Tetragonal Ta16Cu2Au2Al3Ga from first principles

Ta16Cu2Au2Al3Ga was modelled from Ta4CuGa (I422; itself a constructed crystal) by making a 1 + 1 superlattice of Cu and Au (001) planes, then replacing 75% of the Ga by Al in an ordered pattern.

r2SCAN: meta-GGA DFT (VASP), gave the structure
PBEsol: plane-wave DFT (VASP), relaxed for itself
PET-MAD-S 1.6: machine-learned potential, relaxed for itself

Computing times, on virtual CPUs of a shared Intel Xeon server
Method | k-points | One run
r2SCAN (VASP) | 5×5×5 | 6.4 min on 16 CPUs
PBEsol (VASP) | 5×5×5 | 2.6 min on 12 CPUs
PET-MAD-S 1.6 | n/a | under 1 s on 1 CPU
One run is the wall time to compute the 24-atom cell from scratch, at fixed geometry with those k-points, plus any analysis of its bands, orbitals and charges, which differs between methods.

The density of states is a broadened average over interpolated bands, and can be 20% or more from the value at the Fermi level itself. The k-mesh alone can make changes of about 3% in the density of states, so its trend here is hardly resolved.

data_Ta16Cu2Au2Al3Ga
_symmetry_space_group_name_H-M 'I422'
_symmetry_Int_Tables_number 97
_cell_length_a 8.985
_cell_length_b 8.985
_cell_length_c 10.129
_cell_angle_alpha 90
_cell_angle_beta 90
_cell_angle_gamma 90
loop_
_atom_site_label
_atom_site_fract_x
_atom_site_fract_y
_atom_site_fract_z
Au1 0 0.5 0
Cu1 0 0 0.2525
Al1 0 0 0.5
Ga1 0 0 0
Al2 0 0.5 0.25
Ta1 0.2451 0.0964 0.3709
Ta2 0.0945 0.2436 0.1296

At 0 K, PET-MAD-S 1.6 finds no imaginary vibration at the zone centre. Its r2SCAN energy of mixing from Ta8CuAuGa2 and Ta8CuAuAl2 in the P422 structure is −5 meV/atom.

Property | Method and value
Formation energy (eV/atom) | r2SCAN gives −0.116, PBEsol gives −0.082, PET-MAD-S 1.6 gives −0.134
Volume per atom (Å³) | r2SCAN gives 17.03, PBEsol gives 16.74, PET-MAD-S 1.6 gives 16.96
Bulk modulus (GPa) | PET-MAD-S 1.6 gives 189
Density of states within 0.4 eV of E_F (states/eV per atom) | r2SCAN gives 0.62, PBEsol gives 0.69

It has no band gap in r2SCAN, and the states at the Fermi level are mainly Ta d.